Relaxed crystal structures

Cu4Bi2O (I4/mmm), relaxed in r2SCAN+rVV10:
{"group": "I4/mmm", "cell": {"a": 3.94, "c": 14.328}, "sites": [["Cu", "4d", 0, 0.5, 0.25], ["Cu", "4e", 0, 0, 0.1318], ["Bi", "4e", 0, 0, 0.3895], ["O", "2a", 0, 0, 0]]}

Cu4Bi2O (Cmcm), relaxed in r2SCAN+rVV10:
{"group": "Cmcm", "cell": {"a": 3.782, "b": 31.892, "c": 3.783}, "sites": [["Cu", "4c", 0, 0.0252, 0.25], ["Cu", "4c", 0, 0.4754, 0.25], ["Cu", "4c", 0, 0.9244, 0.25], ["Cu", "4c", 0, 0.5759, 0.25], ["Bi", "4c", 0, 0.138, 0.25], ["Bi", "4c", 0, 0.2913, 0.25], ["O", "4c", 0, 0.7501, 0.25]]}

Cu4Bi2O (P21), relaxed in r2SCAN+rVV10:
{"group": "P2_1", "cell": {"a": 4.328, "b": 5.016, "c": 58.125, "beta": 89.98}, "sites": [["Bi", "2a", 0.1843, 0.5117, 0.0179], ["Bi", "2a", 0.2597, -0.1015, 0.0667], ["Bi", "2a", 0.9121, 0.4041, 0.1041], ["Bi", "2a", 0.3059, -0.1156, 0.1378], ["Bi", "2a", 0.3229, -0.0756, 0.1896], ["Bi", "2a", 0.8217, 0.5, 0.1851], ["Bi", "2a", 0.325, 1.057, 0.2479], ["Bi", "2a", 0.8208, 0.4662, 0.2376], ["Bi", "2a", 0.2593, 0.3535, 0.2983], ["Bi", "2a", 0.7415, 0.804, 0.2987], ["O", "2a", 0.7811, 0.3596, 0.0023], ["O", "2a", -0.0601, 0.736, 0.0428], ["O", "2a", 0.9023, 0.0182, 0.0889], ["O", "2a", 0.2868, 0.5268, 0.0828], ["O", "2a", 1.2546, 0.2933, 0.1289], ["Cu", "2a", 0.4926, 0.0944, 0.339], ["Cu", "2a", 0.496, 0.5959, 0.3404], ["Cu", "2a", -0.0073, 0.3458, 0.341], ["Cu", "2a", -0.0062, 0.8461, 0.3411], ["Cu", "2a", 0.827, 0.0958, 0.3757], ["Cu", "2a", 0.83, 0.5936, 0.3762], ["Cu", "2a", 0.3327, 0.343, 0.3754], ["Cu", "2a", 0.3291, 0.8448, 0.3757], ["Cu", "2a", 0.1643, 0.0958, 0.4112], ["Cu", "2a", 0.1654, 0.594, 0.4112], ["Cu", "2a", 0.6635, 0.3446, 0.4114], ["Cu", "2a", 0.6647, 0.8455, 0.4112], ["Cu", "2a", 0.4981, 0.0942, 0.4468], ["Cu", "2a", 0.4986, 0.595, 0.4468], ["Cu", "2a", -0.0024, 0.3449, 0.4468], ["Cu", "2a", -0.0007, 0.8446, 0.4467], ["Cu", "2a", 0.8323, 0.0942, 0.4822], ["Cu", "2a", 0.8324, 0.5951, 0.4823], ["Cu", "2a", 0.3324, 0.3446, 0.4821], ["Cu", "2a", 0.3326, 0.8443, 0.4823]]}

Cu4Bi2O (Amm2), relaxed in r2SCAN+rVV10:
{"group": "Amm2", "cell": {"a": 3.645, "b": 3.709, "c": 34.291}, "sites": [["Cu", "2a", 0, 0, -0.0001], ["Cu", "2b", 0.5, 0, 0.5], ["Cu", "2b", 0.5, 0, 0.0495], ["Cu", "2a", 0, 0, 0.5495], ["Cu", "2a", 0, 0, 0.0985], ["Cu", "2b", 0.5, 0, 0.5997], ["Cu", "2b", 0.5, 0, 0.1484], ["Cu", "2a", 0, 0, 0.648], ["Bi", "2a", 0, 0, 0.2139], ["O", "2b", 0.5, 0, 0.2589], ["O", "2a", 0, 0, 0.7559], ["Bi", "2b", 0.5, 0, 0.7942], ["Bi", "2a", 0, 0, 0.3706], ["Bi", "2b", 0.5, 0, 0.9391]]}

Cu4Bi2O (P1), relaxed in r2SCAN+rVV10:
{"group": "P1", "cell": {"a": 3.831, "b": 3.479, "c": 95.574, "alpha": 90.6, "beta": 89.79, "gamma": 89.99}, "sites": [["Cu", "1a", 0, 0, 0], ["Cu", "1a", 0.4999, 0.5, 0.0008], ["Cu", "1a", 0.4983, 0.0051, 0.0185], ["Cu", "1a", -0.0017, 0.5055, 0.0186], ["Cu", "1a", -0.0033, 0.0106, 0.0367], ["Cu", "1a", 0.4967, 0.5103, 0.0366], ["Cu", "1a", 0.495, 0.0156, 0.0547], ["Cu", "1a", -0.005, 0.5158, 0.0548], ["Cu", "1a", -0.0066, 0.021, 0.0729], ["Cu", "1a", 0.4934, 0.5208, 0.0729], ["Cu", "1a", 0.4917, 0.026, 0.091], ["Cu", "1a", -0.0083, 0.5261, 0.091], ["Cu", "1a", -0.0099, 0.0313, 0.1091], ["Cu", "1a", 0.4901, 0.5312, 0.1091], ["Cu", "1a", 0.4884, 0.0363, 0.1272], ["Cu", "1a", -0.0116, 0.5364, 0.1272], ["Cu", "1a", -0.0132, 0.0416, 0.1453], ["Cu", "1a", 0.4868, 0.5415, 0.1453], ["Cu", "1a", 0.4851, 0.0467, 0.1634], ["Cu", "1a", -0.0149, 0.5468, 0.1634], ["Cu", "1a", -0.0165, 0.0519, 0.1815], ["Cu", "1a", 0.4835, 0.5518, 0.1815], ["Cu", "1a", 0.4818, 0.057, 0.1996], ["Cu", "1a", -0.0182, 0.5571, 0.1996], ["Cu", "1a", -0.0198, 0.0622, 0.2177], ["Cu", "1a", 0.4802, 0.5622, 0.2177], ["Cu", "1a", 0.4785, 0.0673, 0.2358], ["Cu", "1a", -0.0215, 0.5674, 0.2358], ["Cu", "1a", -0.0231, 0.0725, 0.2539], ["Cu", "1a", 0.4768, 0.5725, 0.2539], ["Cu", "1a", 0.4752, 0.0776, 0.272], ["Cu", "1a", -0.0248, 0.5777, 0.272], ["Cu", "1a", -0.0264, 0.0828, 0.2901], ["Cu", "1a", 0.4735, 0.5828, 0.2901], ["Cu", "1a", 0.4719, 0.0879, 0.3082], ["Cu", "1a", -0.0281, 0.588, 0.3082], ["Cu", "1a", -0.0297, 0.0932, 0.3264], ["Cu", "1a", 0.4702, 0.5931, 0.3263], ["Cu", "1a", 0.4686, 0.0983, 0.3444], ["Cu", "1a", -0.0314, 0.5983, 0.3445], ["Cu", "1a", -0.0331, 0.1035, 0.3626], ["Cu", "1a", 0.4669, 0.6034, 0.3625], ["Cu", "1a", 0.4651, 0.1088, 0.3811], ["Cu", "1a", -0.0347, 0.6085, 0.3804], ["Bi", "1a", -0.0372, 0.1147, 0.4024], ["Bi", "1a", 0.4612, 0.6222, 0.429], ["O", "1a", 0.4655, 0.1264, 0.4439], ["O", "1a", -0.0391, 0.6255, 0.4406], ["Bi", "1a", -0.086, 0.1304, 0.4574], ["O", "1a", 0.6445, -0.3661, 0.4703], ["Bi", "1a", 0.3757, 0.1379, 0.4881], ["O", "1a", 0.3471, -0.3577, 0.5026], ["O", "1a", -0.1496, 0.141, 0.4998], ["Bi", "1a", -0.1025, -0.3516, 0.5163], ["O", "1a", 0.1717, 0.1475, 0.529], ["Bi", "1a", 0.4313, 0.6369, 0.547], ["O", "1a", 0.4456, 0.1444, 0.5615], ["O", "1a", -0.0471, 0.6431, 0.5587], ["Bi", "1a", -0.0042, 0.1485, 0.5753], ["O", "1a", 0.2757, -0.3486, 0.5878], ["Bi", "1a", 0.5189, 0.1537, 0.6059], ["O", "1a", 0.5371, -0.3412, 0.621], ["O", "1a", 0.0396, 0.1587, 0.6174], ["Bi", "1a", 0.0347, -0.3421, 0.6345], ["Bi", "1a", 0.5325, 0.1714, 0.6593], ["Bi", "1a", 0.0298, 0.2669, 0.6861], ["Bi", "1a", 0.5266, 0.0363, 0.713], ["Bi", "1a", 1.0242, 0.2043, 0.739], ["Bi", "1a", 0.5214, -0.0644, 0.766], ["Bi", "1a", 0.019, 0.0802, 0.7918], ["Bi", "1a", 0.5163, 0.7836, 0.8192], ["Bi", "1a", 1.014, -0.0672, 0.8446], ["Bi", "1a", 0.5115, 0.6296, 0.8723], ["Bi", "1a", 0.0093, 0.7577, 0.8976], ["Bi", "1a", 0.5068, 0.4094, 0.9256], ["Bi", "1a", 1.0045, 0.4676, 0.9509], ["Bi", "1a", 0.5019, -0.0048, 0.9787]]}

Cu4Bi2O (P-1), relaxed in r2SCAN+rVV10:
{"group": "P-1", "cell": {"a": 4.356, "b": 4.381, "c": 73.166, "alpha": 90.1, "beta": 89.62, "gamma": 119.96}, "sites": [["Bi", "2i", 0.159, 0.823, 0.0169], ["Bi", "2i", 0.5639, 0.6399, 0.055], ["Bi", "2i", 0.885, 0.2922, 0.0891], ["Bi", "2i", 0.2903, 1.112, 0.128], ["Bi", "2i", 0.6517, 0.842, 0.1535], ["Bi", "2i", 0.9367, 0.4188, 0.1852], ["Bi", "2i", 0.2797, 1.1117, 0.2093], ["Bi", "2i", 0.574, 0.7077, 0.2428], ["Bi", "2i", 0.9097, 0.3853, 0.2665], ["Bi", "2i", 0.2039, -0.0099, 0.3027], ["O", "2i", 0.7157, -0.0662, 0.0094], ["O", "2i", 0.3605, 0.2296, 0.0361], ["O", "2i", 1.0048, 0.5239, 0.0625], ["O", "2i", 0.4422, 0.4037, 0.0815], ["O", "2i", 1.0976, 0.7187, 0.1074], ["Cu", "2i", 0.5372, 0.6599, 0.3183], ["Cu", "2i", 0.8686, 0.3238, 0.3183], ["Cu", "2i", 0.8649, -0.006, 0.3459], ["Cu", "2i", 0.1958, 0.665, 0.3456], ["Cu", "2i", 0.5252, 0.3241, 0.3458], ["Cu", "2i", 0.5238, -0.005, 0.3737], ["Cu", "2i", 0.8574, 0.6611, 0.3737], ["Cu", "2i", 0.1908, 0.329, 0.3737], ["Cu", "2i", 0.1853, -0.0036, 0.4017], ["Cu", "2i", 0.519, 0.6632, 0.4018], ["Cu", "2i", 0.852, 0.3291, 0.4018], ["Cu", "2i", 0.847, -0.0031, 0.4299], ["Cu", "2i", 0.18, 0.6645, 0.4298], ["Cu", "2i", 0.5126, 0.3297, 0.4298], ["Cu", "2i", 0.5081, -0.0016, 0.4579], ["Cu", "2i", 0.8411, 0.6644, 0.4579], ["Cu", "2i", 0.1749, 0.3324, 0.4579], ["Cu", "2i", 0.1689, -0.0002, 0.4859], ["Cu", "2i", 0.5029, 0.6667, 0.486], ["Cu", "2i", 0.8356, 0.3324, 0.486]]}

Cu4Bi2O (C2/m), relaxed in r2SCAN+rVV10:
{"group": "C2/m", "cell": {"a": 7.919, "b": 3.579, "c": 91.798, "beta": 94.23}, "sites": [["O", "2a", 0, 0, 0], ["Bi", "4i", 0.1892, 0, 0.0176], ["O", "4i", 0.5707, 0, 0.0256], ["O", "4i", 0.2269, 0, 0.0439], ["Bi", "4i", 0.6049, 0, 0.0518], ["O", "4i", 0.7744, 0, 0.0706], ["Bi", "4i", -0.0115, 0, 0.0867], ["O", "4i", 0.367, 0, 0.0949], ["O", "4i", 1.0437, 0, 0.1123], ["Bi", "4i", 0.4019, 0, 0.1201], ["Bi", "4i", 0.6939, 0, 0.1471], ["Bi", "4i", 1.0034, 0, 0.1713], ["Bi", "4i", 0.3201, 0, 0.1962], ["Bi", "4i", 0.6213, 0, 0.2207], ["Bi", "4i", 0.9412, 0, 0.2467], ["Bi", "4i", 0.2493, 0, 0.2697], ["Bi", "4i", 0.5636, 0, 0.2985], ["Cu", "4i", 0.8784, 0, 0.3133], ["Cu", "4i", 0.1904, 0, 0.3216], ["Cu", "4i", 0.4992, 0, 0.3304], ["Cu", "4i", 0.8062, 0, 0.3392], ["Cu", "4i", 0.1143, 0, 0.3478], ["Cu", "4i", 0.4219, 0, 0.3565], ["Cu", "4i", 0.7291, 0, 0.3653], ["Cu", "4i", 0.0368, 0, 0.3739], ["Cu", "4i", 0.3446, 0, 0.3826], ["Cu", "4i", 0.6522, 0, 0.3913], ["Cu", "4i", 0.9601, 0, 0.4], ["Cu", "4i", 0.2681, 0, 0.4087], ["Cu", "4i", 0.5758, 0, 0.4174], ["Cu", "4i", 0.8839, 0, 0.4261], ["Cu", "4i", 0.1917, 0, 0.4348], ["Cu", "4i", 0.4995, 0, 0.4435], ["Cu", "4i", 0.8072, 0, 0.4522], ["Cu", "4i", 0.1151, 0, 0.4609], ["Cu", "4i", 0.4227, 0, 0.4696], ["Cu", "4i", 0.7306, 0, 0.4783], ["Cu", "4i", 0.0383, 0, 0.4869], ["Cu", "4i", 0.3462, 0, 0.4957]]}

Cu4Bi2O (P-1), relaxed in r2SCAN+rVV10:
{"group": "P-1", "cell": {"a": 4.389, "b": 4.437, "c": 74.607, "alpha": 90.25, "beta": 92.97, "gamma": 111.19}, "sites": [["O", "1a", 0, 0, 0], ["Bi", "2i", 0.1771, 0.3684, 0.0191], ["O", "2i", 0.6674, 0.2992, 0.0268], ["O", "2i", 0.1093, 0.092, 0.0425], ["Bi", "2i", 0.5919, 0.0093, 0.0497], ["O", "2i", 0.7592, 0.3501, 0.0702], ["Bi", "2i", 0.9427, 0.746, 0.0879], ["O", "2i", 0.4302, 0.6729, 0.0954], ["O", "2i", 0.8755, 0.479, 0.1119], ["Bi", "2i", 0.35, 0.377, 0.1183], ["Bi", "2i", 0.6085, -0.1062, 0.1487], ["Bi", "2i", 0.0299, 0.61, 0.1714], ["Bi", "2i", 0.3255, 0.164, 0.2001], ["Bi", "2i", 0.7467, 0.8771, 0.2231], ["Bi", "2i", 0.0408, 0.4302, 0.252], ["Bi", "2i", 0.4517, 0.1301, 0.2749], ["Bi", "2i", -0.168, 0.6978, 0.3026], ["Cu", "2i", -0.185, 0.1831, 0.3243], ["Cu", "2i", 0.3296, 0.6669, 0.3243], ["Cu", "2i", -0.1607, 0.6818, 0.3409], ["Cu", "2i", 0.3353, 0.1781, 0.3407], ["Cu", "2i", -0.1456, 0.1877, 0.3576], ["Cu", "2i", 0.3553, 0.6872, 0.3577], ["Cu", "2i", -0.1285, 0.6943, 0.3744], ["Cu", "2i", 0.3713, 0.1943, 0.3743], ["Cu", "2i", -0.111, 0.2022, 0.3911], ["Cu", "2i", 0.389, 0.7021, 0.3912], ["Cu", "2i", -0.0939, 0.7095, 0.4079], ["Cu", "2i", 0.4061, 0.2094, 0.4078], ["Cu", "2i", -0.0768, 0.2168, 0.4246], ["Cu", "2i", 0.4232, 0.7167, 0.4247], ["Cu", "2i", -0.0595, 0.7244, 0.4414], ["Cu", "2i", 0.4405, 0.2244, 0.4413], ["Cu", "2i", -0.0426, 0.2315, 0.4581], ["Cu", "2i", 0.4574, 0.7315, 0.4581], ["Cu", "2i", -0.0255, 0.7387, 0.4749], ["Cu", "2i", 0.4743, 0.2388, 0.4749], ["Cu", "2i", -0.0084, 0.2464, 0.4917], ["Cu", "2i", 0.4915, 0.7464, 0.4916]]}

Cu4Bi2O (P1), relaxed in r2SCAN+rVV10:
{"group": "P1", "cell": {"a": 4.383, "b": 4.385, "c": 73.812, "alpha": 89.4, "beta": 91.67, "gamma": 109.79}, "sites": [["O", "1a", 0, 0, 0], ["Bi", "1a", 0.113, 0.4016, 0.0171], ["O", "1a", 0.5911, 0.2776, 0.0228], ["O", "1a", 0.0578, 0.1504, 0.0424], ["Bi", "1a", 0.5348, 1.0273, 0.0481], ["O", "1a", 0.6511, 0.4274, 0.0653], ["Bi", "1a", 0.0617, 0.5289, 0.0826], ["O", "1a", -0.0491, 1.0085, 0.0888], ["O", "1a", 0.7974, 0.4536, 0.1072], ["Bi", "1a", 0.6897, 0.9192, 0.1134], ["Bi", "1a", 0.2108, 0.143, 0.144], ["Bi", "1a", 0.9247, 0.5486, 0.1668], ["Bi", "1a", 0.4762, 0.8093, 0.1961], ["Bi", "1a", 0.1868, 0.2147, 0.2192], ["Bi", "1a", 0.7362, 0.4706, 0.2487], ["Bi", "1a", 0.4323, 0.8648, 0.2718], ["Bi", "1a", 0.0007, 0.2197, 0.2997], ["Bi", "1a", 0.5903, 0.8959, 0.9829], ["O", "1a", 0.7117, 0.4205, 0.9772], ["O", "1a", 0.8297, 0.9638, 0.9575], ["Bi", "1a", 0.9493, 0.4892, 0.9518], ["O", "1a", 0.5399, 0.3815, 0.9347], ["Bi", "1a", 0.4296, 0.9803, 0.9173], ["O", "1a", 0.9474, 0.0945, 0.9112], ["O", "1a", 0.493, 0.257, 0.8928], ["Bi", "1a", 0.0243, 0.3681, 0.8865], ["Bi", "1a", 0.785, 0.8621, 0.856], ["Bi", "1a", 0.3678, 0.1588, 0.8331], ["Bi", "1a", 0.0919, 0.6216, 0.804], ["Bi", "1a", 0.6744, 0.9215, 0.7807], ["Bi", "1a", 0.4023, 0.3858, 0.7513], ["Bi", "1a", -0.004, 0.7003, 0.7282], ["Bi", "1a", 0.6304, 0.1439, 0.7004], ["Cu", "1a", 0.4892, 0.1824, 0.3219], ["Cu", "1a", -0.026, 0.6966, 0.3218], ["Cu", "1a", -0.01, 0.1892, 0.3386], ["Cu", "1a", 0.4854, 0.6848, 0.3385], ["Cu", "1a", 0.4967, 0.1865, 0.3556], ["Cu", "1a", -0.0042, 0.6876, 0.3556], ["Cu", "1a", 0.004, 0.1862, 0.3726], ["Cu", "1a", 0.5038, 0.6859, 0.3726], ["Cu", "1a", 0.5122, 0.1856, 0.3896], ["Cu", "1a", 0.012, 0.6856, 0.3896], ["Cu", "1a", 0.0205, 0.1852, 0.4066], ["Cu", "1a", 0.5204, 0.6853, 0.4065], ["Cu", "1a", 0.5284, 0.1849, 0.4236], ["Cu", "1a", 0.0284, 0.6846, 0.4236], ["Cu", "1a", 0.0367, 0.1842, 0.4406], ["Cu", "1a", 0.5366, 0.6844, 0.4405], ["Cu", "1a", 0.5448, 0.1838, 0.4576], ["Cu", "1a", 0.0448, 0.6837, 0.4576], ["Cu", "1a", 0.0529, 0.1832, 0.4746], ["Cu", "1a", 0.5529, 0.6833, 0.4745], ["Cu", "1a", 0.5611, 0.1829, 0.4915], ["Cu", "1a", 0.0611, 0.6827, 0.4916], ["Cu", "1a", 0.0694, 0.1823, 0.5085], ["Cu", "1a", 0.5694, 0.6823, 0.5085], ["Cu", "1a", 0.5777, 0.1818, 0.5255], ["Cu", "1a", 0.0777, 0.6818, 0.5256], ["Cu", "1a", 0.0859, 0.1811, 0.5425], ["Cu", "1a", 0.586, 0.6812, 0.5425], ["Cu", "1a", 0.5942, 0.1807, 0.5595], ["Cu", "1a", 0.0942, 0.6805, 0.5596], ["Cu", "1a", 0.1025, 0.18, 0.5765], ["Cu", "1a", 0.6025, 0.68, 0.5765], ["Cu", "1a", 0.6105, 0.1793, 0.5935], ["Cu", "1a", 0.1105, 0.6794, 0.5936], ["Cu", "1a", 0.1187, 0.179, 0.6105], ["Cu", "1a", 0.6188, 0.6788, 0.6105], ["Cu", "1a", 0.6269, 0.1782, 0.6275], ["Cu", "1a", 0.1272, 0.6785, 0.6275], ["Cu", "1a", 0.134, 0.178, 0.6444], ["Cu", "1a", 0.635, 0.6771, 0.6445], ["Cu", "1a", 0.6408, 0.1753, 0.6615], ["Cu", "1a", 0.1453, 0.6798, 0.6615], ["Cu", "1a", 0.142, 0.183, 0.6783], ["Cu", "1a", 0.656, 0.6672, 0.6782]]}

Cu4Bi2O (C2/m), relaxed in r2SCAN+rVV10:
{"group": "C2/m", "cell": {"a": 13.19, "b": 4.255, "c": 9.919, "beta": 125.37}, "sites": [["Cu", "4i", 0.0315, 0, 0.1516], ["Cu", "4i", 0.1869, 0, 0.0667], ["Cu", "4i", 0.3976, 0, 0.8717], ["Cu", "4i", 0.3992, 0, 0.1149], ["Bi", "4i", 0.1554, 0, 0.7525], ["Bi", "4i", 0.3796, 0, 0.5617], ["O", "4i", 0.1707, 0, 0.4078]]}

Cu4Bi2O (P1), relaxed in r2SCAN+rVV10:
{"group": "P1", "cell": {"a": 4.401, "b": 4.38, "c": 71.377, "alpha": 93.17, "beta": 94.31, "gamma": 100.26}, "sites": [["O", "1a", 0, 0, 0], ["Bi", "1a", 0.0867, 0.4193, 0.0166], ["O", "1a", 0.5856, 0.2999, 0.0216], ["O", "1a", 0.0904, 0.1965, 0.0428], ["Bi", "1a", 0.5879, 0.0801, 0.0478], ["O", "1a", 0.678, 0.4982, 0.0645], ["Bi", "1a", 0.0989, 0.5802, 0.0815], ["O", "1a", 0.992, 0.0788, 0.0872], ["O", "1a", 0.865, 0.5725, 0.1069], ["Bi", "1a", 0.7418, 1.0584, 0.1119], ["Bi", "1a", 0.2282, 0.2022, 0.1458], ["Bi", "1a", 0.9078, 0.6643, 0.1659], ["Bi", "1a", 0.3854, 0.8001, 0.2005], ["Bi", "1a", 0.0491, 0.2564, 0.2203], ["Bi", "1a", 0.4977, 0.2784, 0.2563], ["Bi", "1a", 0.1425, 0.7081, 0.277], ["Bi", "1a", -0.2909, 0.2289, 0.305], ["Bi", "1a", 0.5784, 0.9177, 0.9834], ["O", "1a", 0.6991, 0.4219, 0.9784], ["O", "1a", 0.7912, 0.9214, 0.9571], ["Bi", "1a", 0.9071, 0.4264, 0.952], ["O", "1a", 0.4849, 0.3404, 0.9354], ["Bi", "1a", 0.3985, 0.9237, 0.9183], ["O", "1a", 0.8972, 0.0309, 0.9128], ["O", "1a", 0.3994, 0.1689, 0.8931], ["Bi", "1a", 0.9108, 0.2898, 0.888], ["Bi", "1a", 0.7568, 0.8105, 0.8541], ["Bi", "1a", 0.2879, 0.1356, 0.834], ["Bi", "1a", 0.1351, 0.6634, 0.7994], ["Bi", "1a", 0.6723, 1.0034, 0.7795], ["Bi", "1a", 0.6623, 0.5633, 0.7437], ["Bi", "1a", 1.2194, 0.9414, 0.7243], ["Bi", "1a", 0.7494, 0.3159, 0.6958], ["Cu", "1a", 0.2895, 0.5635, 0.3176], ["Cu", "1a", -0.1582, 0.7984, 0.328], ["Cu", "1a", 0.3853, 0.082, 0.3359], ["Cu", "1a", -0.053, 0.3418, 0.3441], ["Cu", "1a", 0.4958, 0.6145, 0.3526], ["Cu", "1a", 0.0564, 0.8775, 0.3614], ["Cu", "1a", 0.6119, 0.1483, 0.3696], ["Cu", "1a", 0.1669, 0.4101, 0.378], ["Cu", "1a", 0.7229, 0.679, 0.3864], ["Cu", "1a", 0.2808, 0.9439, 0.395], ["Cu", "1a", -0.164, 0.2108, 0.4034], ["Cu", "1a", 0.3922, 0.4763, 0.4118], ["Cu", "1a", -0.0518, 0.7431, 0.4202], ["Cu", "1a", 0.5044, 1.0093, 0.4287], ["Cu", "1a", 0.0604, 0.2756, 0.4371], ["Cu", "1a", 0.6162, 0.5422, 0.4455], ["Cu", "1a", 0.172, 0.8081, 0.454], ["Cu", "1a", 0.7282, 1.0748, 0.4624], ["Cu", "1a", 0.2838, 0.3408, 0.4709], ["Cu", "1a", 0.8396, 0.607, 0.4793], ["Cu", "1a", 0.3961, 0.8732, 0.4878], ["Cu", "1a", -0.0482, 0.1395, 0.4962], ["Cu", "1a", 0.508, 0.4051, 0.5046], ["Cu", "1a", 0.0638, 0.6717, 0.513], ["Cu", "1a", 0.6201, 0.9376, 0.5215], ["Cu", "1a", 0.1761, 0.2041, 0.5299], ["Cu", "1a", 0.7317, 0.4699, 0.5383], ["Cu", "1a", 0.2878, 0.7367, 0.5468], ["Cu", "1a", 0.8436, 1.0025, 0.5552], ["Cu", "1a", 0.3994, 0.2691, 0.5636], ["Cu", "1a", 0.9553, 0.5355, 0.572], ["Cu", "1a", 0.5115, 0.8016, 0.5805], ["Cu", "1a", 0.0675, 1.0685, 0.589], ["Cu", "1a", 0.6235, 0.3343, 0.5974], ["Cu", "1a", 0.1785, 0.601, 0.6057], ["Cu", "1a", 0.7366, 0.8664, 0.6144], ["Cu", "1a", 0.2924, 0.1344, 0.6227], ["Cu", "1a", 0.8477, 0.397, 0.6312], ["Cu", "1a", 0.403, 0.6671, 0.6394], ["Cu", "1a", 0.9637, 0.93, 0.6482], ["Cu", "1a", 0.5133, 0.2032, 0.6566], ["Cu", "1a", 1.0744, 0.4625, 0.6649], ["Cu", "1a", 0.6185, 0.7468, 0.6728], ["Cu", "1a", 0.172, 0.9826, 0.6829]]}

Cu4Bi2O (P21/m), relaxed in r2SCAN+rVV10:
{"group": "P2_1/m", "cell": {"a": 3.615, "b": 3.476, "c": 56.295, "beta": 91.87}, "sites": [["Cu", "2e", 0.0081, 0.25, 0.016], ["Cu", "2e", 0.04, 0.25, 0.0797], ["Cu", "2e", 0.072, 0.25, 0.1436], ["Cu", "2e", 0.4281, 0.25, 0.8568], ["Cu", "2e", 0.4601, 0.25, 0.9204], ["Cu", "2e", 0.4921, 0.25, 0.9841], ["Cu", "2e", 0.524, 0.25, 0.0478], ["Cu", "2e", 0.5559, 0.25, 0.1115], ["Cu", "2e", 0.5878, 0.25, 0.1754], ["Cu", "2e", 0.912, 0.25, 0.8249], ["Cu", "2e", 0.9441, 0.25, 0.8885], ["Cu", "2e", 0.9761, 0.25, 0.9522], ["Bi", "2e", 0.1064, 0.25, 0.2137], ["Bi", "2e", 0.1591, 0.25, 0.3161], ["Bi", "2e", 0.6293, 0.25, 0.266], ["Bi", "2e", 0.6803, 0.25, 0.3628], ["Bi", "2e", 0.7375, 0.25, 0.4758], ["Bi", "2e", 0.8172, 0.25, 0.5796], ["O", "2e", 0.2497, 0.25, 0.4995], ["O", "2e", 0.7683, 0.25, 0.5435], ["O", "2e", 0.7971, 0.25, 0.4199]]}
